Relaxed surfaces of In2Sn2O7 (Fd-3m)

Miller indices refer to the conventional cell with roughly a = 10.4 Å. A slab's termination, or an adsorbate's site, needn't be the most stable one. Unless it was free, the lattice is the bulk crystal's, which may come from another functional.

A (110) slab (12 In, 42 O and 12 Sn atoms), relaxed in r2SCAN with the first 38 atoms held:
66
Lattice="7.2373 0 0 0 10.235 0 0 0 25.6838" pbc="T T F"
O 0.035 9.025 5.988
O 3.584 9.025 5.988
Sn 1.809 7.906 6.222
In 5.428 7.827 6.323
O 0.331 6.444 6.421
O 3.288 6.444 6.421
O 5.428 5.647 7.642
O 5.428 1.414 7.902
O 1.809 4.156 7.875
Sn 0.089 5.157 7.965
Sn 3.529 5.157 7.965
O 1.809 8.637 8.023
In 3.649 0.064 8.079
In 7.207 0.064 8.079
O 5.428 8.858 8.131
O 1.809 1.158 8.164
O 3.863 3.838 9.539
O 6.993 3.838 9.539
O 0.244 6.397 9.539
O 3.375 6.397 9.539
In 1.809 2.559 9.783
Sn 5.428 2.559 9.783
Sn 1.809 7.676 9.783
In 5.428 7.676 9.783
O 3.863 1.279 10.026
O 6.993 1.279 10.026
O 0.244 8.956 10.026
O 3.375 8.956 10.026
Sn 0 0 11.592
Sn 3.619 0 11.592
O 1.809 0.934 11.592
O 5.428 3.493 11.592
O 1.809 3.838 11.592
In 0 5.118 11.592
In 3.619 5.118 11.592
O 5.428 6.397 11.592
O 1.809 6.742 11.592
O 5.428 9.301 11.592
O 3.908 1.277 13.115
O 6.948 1.277 13.115
O 0.258 8.872 13.051
O 3.361 8.872 13.051
In 5.428 7.819 13.179
In 1.809 2.403 13.415
Sn 1.809 7.625 13.395
Sn 5.428 2.506 13.634
O 0.177 6.322 13.676
O 3.441 6.322 13.676
O 3.799 3.706 13.957
O 7.057 3.706 13.957
O 1.809 1.088 15.029
O 5.428 8.772 14.989
O 1.809 8.612 15.112
In 3.654 0.006 15.171
In 7.202 0.006 15.171
O 5.428 1.299 15.348
Sn 0.081 5.179 15.35
Sn 3.538 5.179 15.35
O 1.809 4.313 15.702
O 5.428 5.44 15.883
O 0.267 6.623 16.806
O 3.351 6.623 16.806
In 5.428 7.758 16.805
Sn 1.809 8.031 16.97
O 0.053 9.183 17.132
O 3.565 9.183 17.132

A (110) slab with H added as an adsorbate (1 H, 12 In, 42 O and 12 Sn atoms), relaxed in r2SCAN with the first 38 atoms held:
67
Lattice="7.2373 0 0 0 10.235 0 0 0 25.6838" pbc="T T F"
O 0.035 9.025 5.988
O 3.584 9.025 5.988
Sn 1.809 7.906 6.222
In 5.428 7.827 6.323
O 0.331 6.444 6.421
O 3.288 6.444 6.421
O 5.428 5.647 7.642
O 5.428 1.414 7.902
O 1.809 4.156 7.875
Sn 0.089 5.157 7.965
Sn 3.529 5.157 7.965
O 1.809 8.637 8.023
In 3.649 0.064 8.079
In 7.207 0.064 8.079
O 5.428 8.858 8.131
O 1.809 1.158 8.164
O 3.863 3.838 9.539
O 6.993 3.838 9.539
O 0.244 6.397 9.539
O 3.375 6.397 9.539
In 1.809 2.559 9.783
Sn 5.428 2.559 9.783
Sn 1.809 7.676 9.783
In 5.428 7.676 9.783
O 3.863 1.279 10.026
O 6.993 1.279 10.026
O 0.244 8.956 10.026
O 3.375 8.956 10.026
Sn 0 0 11.592
Sn 3.619 0 11.592
O 1.809 0.934 11.592
O 5.428 3.493 11.592
O 1.809 3.838 11.592
In 0 5.118 11.592
In 3.619 5.118 11.592
O 5.428 6.397 11.592
O 1.809 6.742 11.592
O 5.428 9.301 11.592
O 0.307 8.892 13.063
O 3.314 8.89 13.062
O 3.995 1.222 13.176
O 6.856 1.218 13.178
In 5.427 7.82 13.182
In 1.811 2.455 13.365
Sn 1.809 7.579 13.413
Sn 5.428 2.632 13.553
O 0.083 6.37 13.695
O 3.535 6.37 13.698
O 3.673 3.738 13.771
O 7.184 3.734 13.772
O 5.429 8.958 14.911
O 1.81 1.115 14.967
In 0.057 10.171 15.04
In 3.563 10.17 15.04
O 1.812 8.546 15.151
Sn 0.006 5.146 15.333
Sn 3.611 5.146 15.335
O 5.423 1.51 15.418
O 5.428 4.439 15.751
O 1.807 4.48 15.757
H 5.429 2.084 16.195
O 3.648 6.672 16.685
O 7.214 6.673 16.684
In 5.428 8.054 16.849
Sn 1.811 8.033 17.053
O 0.03 9.285 17.061
O 3.591 9.287 17.063

A (110) slab (12 In, 42 O and 12 Sn atoms), relaxed in r2SCAN with the first 38 atoms held:
66
Lattice="7.2373 0 0 0 10.235 0 0 0 25.6838" pbc="T T F"
O 0.035 9.025 5.988
O 3.584 9.025 5.988
Sn 1.809 7.906 6.222
In 5.428 7.827 6.323
O 0.331 6.444 6.421
O 3.288 6.444 6.421
O 5.428 5.647 7.642
O 5.428 1.414 7.902
O 1.809 4.156 7.875
Sn 0.089 5.157 7.965
Sn 3.529 5.157 7.965
O 1.809 8.637 8.023
In 3.649 0.064 8.079
In 7.207 0.064 8.079
O 5.428 8.858 8.131
O 1.809 1.158 8.164
O 3.863 3.838 9.539
O 6.993 3.838 9.539
O 0.244 6.397 9.539
O 3.375 6.397 9.539
In 1.809 2.559 9.783
Sn 5.428 2.559 9.783
Sn 1.809 7.676 9.783
In 5.428 7.676 9.783
O 3.863 1.279 10.026
O 6.993 1.279 10.026
O 0.244 8.956 10.026
O 3.375 8.956 10.026
Sn 0 0 11.592
Sn 3.619 0 11.592
O 1.809 0.934 11.592
O 5.428 3.493 11.592
O 1.809 3.838 11.592
In 0 5.118 11.592
In 3.619 5.118 11.592
O 5.428 6.397 11.592
O 1.809 6.742 11.592
O 5.428 9.301 11.592
O 0.269 8.881 13.047
O 3.355 8.878 13.047
O 3.931 1.272 13.118
O 6.928 1.273 13.119
In 5.435 7.829 13.189
In 1.81 2.439 13.379
Sn 1.811 7.627 13.405
Sn 5.428 2.557 13.625
O 0.129 6.37 13.706
O 3.482 6.361 13.705
O 3.734 3.735 13.859
O 7.12 3.742 13.853
O 1.811 1.147 15.014
O 5.429 8.85 14.979
In 3.653 0.071 15.121
In 7.205 0.075 15.126
O 1.812 8.665 15.103
O 5.429 1.37 15.348
Sn 0.04 5.169 15.35
Sn 3.575 5.167 15.352
O 1.807 4.417 15.759
O 5.427 4.897 15.937
O 0.16 6.7 16.738
O 3.457 6.698 16.739
Sn 1.811 8.049 16.939
In 5.43 8.02 16.884
O 0.072 9.261 17.143
O 3.552 9.259 17.142

A (110) slab (12 In, 42 O and 12 Sn atoms), relaxed in HSE06+D4 with the first 38 atoms held:
66
Lattice="7.2373 0 0 0 10.235 0 0 0 25.6838" pbc="T T F"
O 0.035 9.025 5.988
O 3.584 9.025 5.988
Sn 1.809 7.906 6.222
In 5.428 7.827 6.323
O 0.331 6.444 6.421
O 3.288 6.444 6.421
O 5.428 5.647 7.642
O 5.428 1.414 7.902
O 1.809 4.156 7.875
Sn 0.089 5.157 7.965
Sn 3.529 5.157 7.965
O 1.809 8.637 8.023
In 3.649 0.064 8.079
In 7.207 0.064 8.079
O 5.428 8.858 8.131
O 1.809 1.158 8.164
O 3.863 3.838 9.539
O 6.993 3.838 9.539
O 0.244 6.397 9.539
O 3.375 6.397 9.539
In 1.809 2.559 9.783
Sn 5.428 2.559 9.783
Sn 1.809 7.676 9.783
In 5.428 7.676 9.783
O 3.863 1.279 10.026
O 6.993 1.279 10.026
O 0.244 8.956 10.026
O 3.375 8.956 10.026
Sn 0 0 11.592
Sn 3.619 0 11.592
O 1.809 0.934 11.592
O 5.428 3.493 11.592
O 1.809 3.838 11.592
In 0 5.118 11.592
In 3.619 5.118 11.592
O 5.428 6.397 11.592
O 1.809 6.742 11.592
O 5.428 9.301 11.592
O 0.26 8.867 13.022
O 3.359 8.867 13.022
O 3.915 1.279 13.092
O 6.941 1.279 13.092
In 5.428 7.828 13.146
In 1.809 2.391 13.377
Sn 1.809 7.63 13.364
Sn 5.428 2.509 13.604
O 0.189 6.317 13.633
O 3.43 6.317 13.633
O 3.807 3.704 13.928
O 7.048 3.704 13.928
O 5.428 8.777 14.939
O 1.809 1.083 14.978
In 3.656 0.021 15.142
In 7.2 0.021 15.142
O 1.809 8.616 15.057
O 5.428 1.298 15.306
Sn 0.081 5.185 15.295
Sn 3.538 5.185 15.295
O 1.809 4.34 15.651
O 5.428 5.462 15.809
O 0.269 6.631 16.734
O 3.349 6.631 16.734
In 5.428 7.751 16.725
Sn 1.809 8.03 16.896
O 0.061 9.176 17.059
O 3.557 9.176 17.059

A (110) slab with H added as an adsorbate (1 H, 12 In, 42 O and 12 Sn atoms, net moment 1 μB), relaxed in HSE06+D4 with the first 38 atoms held:
67
Lattice="7.2373 0 0 0 10.235 0 0 0 25.6838" pbc="T T F"
O 0.035 9.025 5.988
O 3.584 9.025 5.988
Sn 1.809 7.906 6.222
In 5.428 7.827 6.323
O 0.331 6.444 6.421
O 3.288 6.444 6.421
O 5.428 5.647 7.642
O 5.428 1.414 7.902
O 1.809 4.156 7.875
Sn 0.089 5.157 7.965
Sn 3.529 5.157 7.965
O 1.809 8.637 8.023
In 3.649 0.064 8.079
In 7.207 0.064 8.079
O 5.428 8.858 8.131
O 1.809 1.158 8.164
O 3.863 3.838 9.539
O 6.993 3.838 9.539
O 0.244 6.397 9.539
O 3.375 6.397 9.539
In 1.809 2.559 9.783
Sn 5.428 2.559 9.783
Sn 1.809 7.676 9.783
In 5.428 7.676 9.783
O 3.863 1.279 10.026
O 6.993 1.279 10.026
O 0.244 8.956 10.026
O 3.375 8.956 10.026
Sn 0 0 11.592
Sn 3.619 0 11.592
O 1.809 0.934 11.592
O 5.428 3.493 11.592
O 1.809 3.838 11.592
In 0 5.118 11.592
In 3.619 5.118 11.592
O 5.428 6.397 11.592
O 1.809 6.742 11.592
O 5.428 9.301 11.592
O 0.323 8.882 13.034
O 3.299 8.886 13.037
In 5.429 7.815 13.145
O 4.018 1.212 13.15
O 6.834 1.205 13.159
In 1.81 2.449 13.338
Sn 1.811 7.568 13.394
Sn 5.427 2.644 13.561
O 0.087 6.343 13.618
O 3.536 6.348 13.617
O 3.635 3.717 13.693
O 7.222 3.709 13.698
O 5.432 8.958 14.828
O 1.811 1.074 14.897
In 0.06 10.145 14.983
In 3.571 10.156 14.984
O 1.809 8.479 15.132
Sn 3.623 5.133 15.25
Sn 0.003 5.128 15.253
O 5.404 1.493 15.381
O 5.43 4.32 15.512
O 1.815 4.517 15.692
H 5.391 2.056 16.161
O 3.763 6.629 16.56
O 7.096 6.627 16.557
In 5.433 8.012 16.731
O 0.004 9.278 16.967
O 3.619 9.278 16.965
Sn 1.817 8.085 17.059

A (110) slab with H added as an adsorbate (1 H, 8 In, 28 O and 8 Sn atoms), relaxed in r2SCAN with the first 28 atoms held:
45
Lattice="7.2373 0 0 0 10.235 0 0 0 22.0651" pbc="T T F"
O 0.036 9.068 6.023
O 3.582 9.068 6.023
Sn 1.809 7.933 6.237
O 0.32 6.49 6.434
O 3.299 6.49 6.434
In 5.428 7.763 6.356
O 5.428 5.581 7.536
O 1.809 4.169 7.826
O 5.428 1.391 7.928
In 3.646 0.043 8.025
In 7.21 0.043 8.025
Sn 0.086 5.159 7.976
Sn 3.532 5.159 7.976
O 1.809 8.671 8.039
O 5.428 8.847 8.132
O 1.809 1.159 8.202
O 3.863 3.838 9.539
O 6.993 3.838 9.539
O 0.244 6.397 9.539
O 3.375 6.397 9.539
In 1.809 2.559 9.783
Sn 5.428 2.559 9.783
Sn 1.809 7.676 9.783
In 5.428 7.676 9.783
O 3.863 1.279 10.026
O 6.993 1.279 10.026
O 0.244 8.956 10.026
O 3.375 8.956 10.026
O 1.809 3.856 11.373
O 5.428 6.291 11.351
In 3.701 5.06 11.498
In 7.156 5.061 11.499
Sn 3.631 0.02 11.624
Sn 7.225 0.02 11.624
O 5.428 3.522 11.555
O 1.809 6.634 11.724
O 5.428 9.409 11.836
O 1.809 9.745 12.261
H 1.809 7.265 12.458
O 3.708 1.531 13.021
O 7.149 1.532 13.02
In 1.809 2.91 13.291
Sn 5.428 2.859 13.42
O 3.648 4.13 13.501
O 7.207 4.13 13.501

A (110) slab with H added as an adsorbate (1 H, 8 In, 28 O and 8 Sn atoms), relaxed in r2SCAN with the first 28 atoms held:
45
Lattice="7.2373 0 0 0 10.235 0 0 0 22.0651" pbc="T T F"
O 0.036 9.068 6.023
O 3.582 9.068 6.023
Sn 1.809 7.933 6.237
O 0.32 6.49 6.434
O 3.299 6.49 6.434
In 5.428 7.763 6.356
O 5.428 5.581 7.536
O 1.809 4.169 7.826
O 5.428 1.391 7.928
In 3.646 0.043 8.025
In 7.21 0.043 8.025
Sn 0.086 5.159 7.976
Sn 3.532 5.159 7.976
O 1.809 8.671 8.039
O 5.428 8.847 8.132
O 1.809 1.159 8.202
O 3.863 3.838 9.539
O 6.993 3.838 9.539
O 0.244 6.397 9.539
O 3.375 6.397 9.539
In 1.809 2.559 9.783
Sn 5.428 2.559 9.783
Sn 1.809 7.676 9.783
In 5.428 7.676 9.783
O 3.863 1.279 10.026
O 6.993 1.279 10.026
O 0.244 8.956 10.026
O 3.375 8.956 10.026
In 3.617 5.171 11.328
O 5.462 6.248 11.352
O 1.972 3.644 11.518
Sn 3.683 0.052 11.586
O 5.234 3.521 11.638
In 0.087 5.144 11.553
O 1.839 6.463 11.63
Sn 7.117 10.206 11.559
O 5.383 9.275 11.797
O 1.774 0.309 12.093
O 3.813 1.521 13.104
O 6.897 1.198 13.199
In 1.658 2.329 13.159
Sn 5.551 2.69 13.404
O 0.074 3.833 13.411
O 4.527 3.628 14.811
H 5.06 4.309 15.235

A (110) slab (8 In, 28 O and 8 Sn atoms), relaxed in r2SCAN with the first 28 atoms held:
44
Lattice="7.2373 0 0 0 10.235 0 0 0 22.0651" pbc="T T F"
O 0.036 9.068 6.023
O 3.582 9.068 6.023
Sn 1.809 7.933 6.237
O 0.32 6.49 6.434
O 3.299 6.49 6.434
In 5.428 7.763 6.356
O 5.428 5.581 7.536
O 1.809 4.169 7.826
O 5.428 1.391 7.928
In 3.646 0.043 8.025
In 7.21 0.043 8.025
Sn 0.086 5.159 7.976
Sn 3.532 5.159 7.976
O 1.809 8.671 8.039
O 5.428 8.847 8.132
O 1.809 1.159 8.202
O 3.863 3.838 9.539
O 6.993 3.838 9.539
O 0.244 6.397 9.539
O 3.375 6.397 9.539
In 1.809 2.559 9.783
Sn 5.428 2.559 9.783
Sn 1.809 7.676 9.783
In 5.428 7.676 9.783
O 3.863 1.279 10.026
O 6.993 1.279 10.026
O 0.244 8.956 10.026
O 3.375 8.956 10.026
O 1.809 3.731 11.432
O 5.428 6.274 11.362
O 5.428 3.552 11.527
In 0.028 5.16 11.54
In 3.591 5.16 11.54
Sn 3.706 0.041 11.589
Sn 7.15 0.04 11.589
O 1.809 6.509 11.637
O 5.428 9.284 11.736
O 1.809 0.466 12.025
O 3.94 1.367 13.132
O 6.917 1.367 13.131
In 1.809 2.648 13.211
Sn 5.428 2.809 13.328
O 3.655 3.947 13.543
O 7.201 3.947 13.543

A (110) slab with H added as an adsorbate (1 H, 8 In, 28 O and 8 Sn atoms, net moment 1 μB), relaxed in HSE06+D4 with the first 28 atoms held:
45
Lattice="7.2373 0 0 0 10.235 0 0 0 22.0651" pbc="T T F"
O 0.036 9.068 6.023
O 3.582 9.068 6.023
Sn 1.809 7.933 6.237
O 0.32 6.49 6.434
O 3.299 6.49 6.434
In 5.428 7.763 6.356
O 5.428 5.581 7.536
O 1.809 4.169 7.826
O 5.428 1.391 7.928
In 3.646 0.043 8.025
In 7.21 0.043 8.025
Sn 0.086 5.159 7.976
Sn 3.532 5.159 7.976
O 1.809 8.671 8.039
O 5.428 8.847 8.132
O 1.809 1.159 8.202
O 3.863 3.838 9.539
O 6.993 3.838 9.539
O 0.244 6.397 9.539
O 3.375 6.397 9.539
In 1.809 2.559 9.783
Sn 5.428 2.559 9.783
Sn 1.809 7.676 9.783
In 5.428 7.676 9.783
O 3.863 1.279 10.026
O 6.993 1.279 10.026
O 0.244 8.956 10.026
O 3.375 8.956 10.026
O 1.809 3.88 11.307
O 5.428 6.285 11.315
In 3.704 5.061 11.478
In 7.153 5.061 11.478
Sn 0.003 0.029 11.618
Sn 3.616 0.03 11.618
O 5.428 3.508 11.552
O 1.809 6.645 11.689
O 5.428 9.474 11.847
O 1.809 9.663 12.199
H 1.809 7.28 12.414
O 0.016 1.568 12.936
O 3.603 1.568 12.937
In 1.809 2.932 13.21
Sn 5.428 2.902 13.443
O 0.013 4.175 13.432
O 3.605 4.175 13.432

A (110) slab (8 In, 28 O and 8 Sn atoms), relaxed in HSE06+D4 with the first 28 atoms held:
44
Lattice="7.2373 0 0 0 10.235 0 0 0 22.0651" pbc="T T F"
O 0.036 9.068 6.023
O 3.582 9.068 6.023
Sn 1.809 7.933 6.237
O 0.32 6.49 6.434
O 3.299 6.49 6.434
In 5.428 7.763 6.356
O 5.428 5.581 7.536
O 1.809 4.169 7.826
O 5.428 1.391 7.928
In 3.646 0.043 8.025
In 7.21 0.043 8.025
Sn 0.086 5.159 7.976
Sn 3.532 5.159 7.976
O 1.809 8.671 8.039
O 5.428 8.847 8.132
O 1.809 1.159 8.202
O 3.863 3.838 9.539
O 6.993 3.838 9.539
O 0.244 6.397 9.539
O 3.375 6.397 9.539
In 1.809 2.559 9.783
Sn 5.428 2.559 9.783
Sn 1.809 7.676 9.783
In 5.428 7.676 9.783
O 3.863 1.279 10.026
O 6.993 1.279 10.026
O 0.244 8.956 10.026
O 3.375 8.956 10.026
O 5.428 6.268 11.339
O 1.809 3.732 11.409
O 5.428 3.554 11.504
In 0.027 5.165 11.517
In 3.591 5.165 11.517
Sn 3.703 0.042 11.571
Sn 7.152 0.042 11.571
O 1.809 6.498 11.616
O 5.428 9.304 11.717
O 1.809 0.453 12.012
O 3.946 1.369 13.098
O 6.91 1.369 13.098
In 1.809 2.667 13.176
Sn 5.428 2.799 13.283
O 3.658 3.932 13.5
O 7.198 3.932 13.5

A (110) slab with OH added as an adsorbate (1 H, 12 In, 43 O and 12 Sn atoms, net moment 1 μB), relaxed in r2SCAN with the first 38 atoms held:
68
Lattice="7.2373 0 0 0 10.235 0 0 0 25.6838" pbc="T T F"
O 0.035 9.025 5.988
O 3.584 9.025 5.988
Sn 1.809 7.906 6.222
In 5.428 7.827 6.323
O 0.331 6.444 6.421
O 3.288 6.444 6.421
O 5.428 5.647 7.642
O 5.428 1.414 7.902
O 1.809 4.156 7.875
Sn 0.089 5.157 7.965
Sn 3.529 5.157 7.965
O 1.809 8.637 8.023
In 3.649 0.064 8.079
In 7.207 0.064 8.079
O 5.428 8.858 8.131
O 1.809 1.158 8.164
O 3.863 3.838 9.539
O 6.993 3.838 9.539
O 0.244 6.397 9.539
O 3.375 6.397 9.539
In 1.809 2.559 9.783
Sn 5.428 2.559 9.783
Sn 1.809 7.676 9.783
In 5.428 7.676 9.783
O 3.863 1.279 10.026
O 6.993 1.279 10.026
O 0.244 8.956 10.026
O 3.375 8.956 10.026
Sn 0 0 11.592
Sn 3.619 0 11.592
O 1.809 0.934 11.592
O 5.428 3.493 11.592
O 1.809 3.838 11.592
In 0 5.118 11.592
In 3.619 5.118 11.592
O 5.428 6.397 11.592
O 1.809 6.742 11.592
O 5.428 9.301 11.592
O 3.943 1.301 13.093
O 6.84 1.271 13.097
O 0.314 8.929 13.137
O 3.283 8.935 13.082
In 5.422 7.807 13.175
In 1.818 2.402 13.32
Sn 1.813 7.602 13.432
Sn 5.411 2.654 13.669
O 0.053 3.7 13.741
O 0.098 6.364 13.668
O 3.56 6.38 13.65
O 3.587 3.74 13.77
O 1.763 1.044 14.945
O 5.37 8.902 14.893
In 3.643 0.082 14.983
In 7.095 0.121 15.059
O 5.374 1.413 15.34
Sn 0.052 5.09 15.26
Sn 3.644 5.167 15.299
O 2.006 8.338 15.281
O 5.462 4.367 15.474
O 1.846 4.658 15.904
O 7.106 6.598 16.62
O 3.844 6.579 16.722
In 5.394 7.954 16.768
O 7.131 9.248 17.013
O 3.549 9.269 16.995
Sn 1.422 7.912 17.081
H 2.61 6.846 18.869
O 1.845 7.435 18.908

A (110) slab with OH added as an adsorbate (1 H, 12 In, 43 O and 12 Sn atoms, net moment 1 μB), relaxed in r2SCAN with the first 38 atoms held:
68
Lattice="7.2373 0 0 0 10.235 0 0 0 25.6838" pbc="T T F"
O 0.035 9.025 5.988
O 3.584 9.025 5.988
Sn 1.809 7.906 6.222
In 5.428 7.827 6.323
O 0.331 6.444 6.421
O 3.288 6.444 6.421
O 5.428 5.647 7.642
O 5.428 1.414 7.902
O 1.809 4.156 7.875
Sn 0.089 5.157 7.965
Sn 3.529 5.157 7.965
O 1.809 8.637 8.023
In 3.649 0.064 8.079
In 7.207 0.064 8.079
O 5.428 8.858 8.131
O 1.809 1.158 8.164
O 3.863 3.838 9.539
O 6.993 3.838 9.539
O 0.244 6.397 9.539
O 3.375 6.397 9.539
In 1.809 2.559 9.783
Sn 5.428 2.559 9.783
Sn 1.809 7.676 9.783
In 5.428 7.676 9.783
O 3.863 1.279 10.026
O 6.993 1.279 10.026
O 0.244 8.956 10.026
O 3.375 8.956 10.026
Sn 0 0 11.592
Sn 3.619 0 11.592
O 1.809 0.934 11.592
O 5.428 3.493 11.592
O 1.809 3.838 11.592
In 0 5.118 11.592
In 3.619 5.118 11.592
O 5.428 6.397 11.592
O 1.809 6.742 11.592
O 5.428 9.301 11.592
O 0.195 8.816 13.095
O 3.272 8.912 13.065
O 6.81 1.155 13.182
O 3.885 1.275 13.204
In 5.333 7.767 13.285
Sn 1.778 7.569 13.378
Sn 5.427 2.555 13.499
O 0.371 6.128 13.584
O 3.423 6.363 13.625
In 1.863 2.76 13.683
O 3.907 3.841 13.805
O 7.048 3.654 13.981
O 5.278 9.183 14.912
O 1.707 1.158 15.044
In 3.412 10.199 15.037
In 7.224 10.15 15.025
O 5.551 6.457 15.127
O 1.765 8.57 15.115
Sn 3.767 5.244 15.317
O 5.362 1.489 15.414
O 1.919 4.344 15.377
Sn 0.016 5.184 15.356
O 5.45 4.258 16.278
H 5.421 3.316 16.496
In 5.234 7.986 16.697
O 3.462 6.593 16.815
O 0.486 6.333 16.942
Sn 1.764 7.879 16.952
O 7.146 8.994 16.987
O 3.384 9.19 17.12

A (110) slab with CO added as an adsorbate (1 C, 12 In, 43 O and 12 Sn atoms), relaxed in r2SCAN with the first 38 atoms held:
68
Lattice="7.2373 0 0 0 10.235 0 0 0 25.6838" pbc="T T F"
O 0.035 9.025 5.988
O 3.584 9.025 5.988
Sn 1.809 7.906 6.222
In 5.428 7.827 6.323
O 0.331 6.444 6.421
O 3.288 6.444 6.421
O 5.428 5.647 7.642
O 5.428 1.414 7.902
O 1.809 4.156 7.875
Sn 0.089 5.157 7.965
Sn 3.529 5.157 7.965
O 1.809 8.637 8.023
In 3.649 0.064 8.079
In 7.207 0.064 8.079
O 5.428 8.858 8.131
O 1.809 1.158 8.164
O 3.863 3.838 9.539
O 6.993 3.838 9.539
O 0.244 6.397 9.539
O 3.375 6.397 9.539
In 1.809 2.559 9.783
Sn 5.428 2.559 9.783
Sn 1.809 7.676 9.783
In 5.428 7.676 9.783
O 3.863 1.279 10.026
O 6.993 1.279 10.026
O 0.244 8.956 10.026
O 3.375 8.956 10.026
Sn 0 0 11.592
Sn 3.619 0 11.592
O 1.809 0.934 11.592
O 5.428 3.493 11.592
O 1.809 3.838 11.592
In 0 5.118 11.592
In 3.619 5.118 11.592
O 5.428 6.397 11.592
O 1.809 6.742 11.592
O 5.428 9.301 11.592
O 3.361 8.878 13.022
O 3.967 1.272 13.069
O 6.935 1.327 13.094
In 5.437 7.811 13.244
O 0.312 8.968 13.183
In 1.758 2.511 13.397
Sn 1.838 7.635 13.455
Sn 5.414 2.597 13.57
O 7.044 3.862 13.673
O 3.489 6.344 13.682
O 3.694 3.726 13.765
O 0.118 6.479 13.815
In 3.67 0.053 14.866
O 1.825 1.102 14.94
In 7.183 0.096 15.106
O 5.327 8.817 15.076
O 2.189 8.604 15.222
O 5.409 1.372 15.291
Sn 3.49 5.093 15.31
Sn 7.195 5.108 15.315
O 1.705 4.219 15.5
O 5.352 4.725 15.839
O 3.172 6.453 16.733
O 0.066 6.547 16.783
Sn 1.69 7.805 16.95
O 0.178 9.202 16.961
In 5.643 7.98 17.063
O 2.856 8.707 18.353
C 4.112 8.485 18.673
O 4.583 8.602 19.764

A (110) slab with CO added as an adsorbate (1 C, 12 In, 43 O and 12 Sn atoms), relaxed in r2SCAN with the first 38 atoms held:
68
Lattice="7.2373 0 0 0 10.235 0 0 0 25.6838" pbc="T T F"
O 0.035 9.025 5.988
O 3.584 9.025 5.988
Sn 1.809 7.906 6.222
In 5.428 7.827 6.323
O 0.331 6.444 6.421
O 3.288 6.444 6.421
O 5.428 5.647 7.642
O 5.428 1.414 7.902
O 1.809 4.156 7.875
Sn 0.089 5.157 7.965
Sn 3.529 5.157 7.965
O 1.809 8.637 8.023
In 3.649 0.064 8.079
In 7.207 0.064 8.079
O 5.428 8.858 8.131
O 1.809 1.158 8.164
O 3.863 3.838 9.539
O 6.993 3.838 9.539
O 0.244 6.397 9.539
O 3.375 6.397 9.539
In 1.809 2.559 9.783
Sn 5.428 2.559 9.783
Sn 1.809 7.676 9.783
In 5.428 7.676 9.783
O 3.863 1.279 10.026
O 6.993 1.279 10.026
O 0.244 8.956 10.026
O 3.375 8.956 10.026
Sn 0 0 11.592
Sn 3.619 0 11.592
O 1.809 0.934 11.592
O 5.428 3.493 11.592
O 1.809 3.838 11.592
In 0 5.118 11.592
In 3.619 5.118 11.592
O 5.428 6.397 11.592
O 1.809 6.742 11.592
O 5.428 9.301 11.592
O 3.939 1.307 13.092
O 6.875 1.268 13.105
O 0.296 8.904 13.084
O 3.305 8.926 13.069
In 5.404 7.832 13.188
In 1.84 2.383 13.311
Sn 1.813 7.623 13.429
O 3.556 6.385 13.647
Sn 5.42 2.615 13.66
O 0.053 3.699 13.746
O 3.616 3.745 13.839
O 0.078 6.397 13.762
O 5.385 8.926 14.911
O 1.798 1.09 14.967
In 3.67 0.116 15.068
In 7.173 0.071 15.097
O 1.859 8.427 15.217
O 5.419 1.426 15.342
Sn 0.066 5.052 15.251
Sn 3.678 5.23 15.315
O 5.479 4.449 15.578
O 1.856 4.834 15.968
O 3.876 6.759 16.662
In 5.411 8.216 16.887
O 7.003 6.376 17.002
O 0.004 9.222 17
Sn 2.064 8.13 17.127
O 3.609 9.433 17.139
C 0.707 6.489 17.922
O 0.823 5.934 18.961

A (110) slab with CO added as an adsorbate (1 C, 12 In, 43 O and 12 Sn atoms), relaxed in r2SCAN with the first 38 atoms held:
68
Lattice="7.2373 0 0 0 10.235 0 0 0 25.6838" pbc="T T F"
O 0.035 9.025 5.988
O 3.584 9.025 5.988
Sn 1.809 7.906 6.222
In 5.428 7.827 6.323
O 0.331 6.444 6.421
O 3.288 6.444 6.421
O 5.428 5.647 7.642
O 5.428 1.414 7.902
O 1.809 4.156 7.875
Sn 0.089 5.157 7.965
Sn 3.529 5.157 7.965
O 1.809 8.637 8.023
In 3.649 0.064 8.079
In 7.207 0.064 8.079
O 5.428 8.858 8.131
O 1.809 1.158 8.164
O 3.863 3.838 9.539
O 6.993 3.838 9.539
O 0.244 6.397 9.539
O 3.375 6.397 9.539
In 1.809 2.559 9.783
Sn 5.428 2.559 9.783
Sn 1.809 7.676 9.783
In 5.428 7.676 9.783
O 3.863 1.279 10.026
O 6.993 1.279 10.026
O 0.244 8.956 10.026
O 3.375 8.956 10.026
Sn 0 0 11.592
Sn 3.619 0 11.592
O 1.809 0.934 11.592
O 5.428 3.493 11.592
O 1.809 3.838 11.592
In 0 5.118 11.592
In 3.619 5.118 11.592
O 5.428 6.397 11.592
O 1.809 6.742 11.592
O 5.428 9.301 11.592
O 0.36 8.92 13.041
O 4.039 1.246 13.11
O 6.925 1.306 13.08
In 5.448 7.8 13.168
O 3.335 8.92 13.171
In 1.779 2.417 13.314
Sn 1.813 7.604 13.501
Sn 5.439 2.648 13.672
O 3.539 3.68 13.706
O 7.234 3.758 13.718
O 0.064 6.389 13.672
O 3.504 6.353 13.708
In 0.046 0.016 14.86
O 1.867 1.059 14.944
O 5.597 8.866 14.909
In 3.775 0.08 15.046
O 5.539 1.361 15.328
Sn 3.496 5.017 15.257
Sn 7.164 5.136 15.287
O 5.348 4.296 15.441
O 1.55 8.443 15.352
O 1.699 4.516 15.861
O 3.611 6.494 16.625
O 6.89 6.534 16.702
In 5.296 7.761 16.669
O 3.824 9.214 16.948
Sn 2.125 7.919 17.261
O 6.664 10.165 17.532
C 5.965 0.801 17.902
O 5.322 1.636 18.362
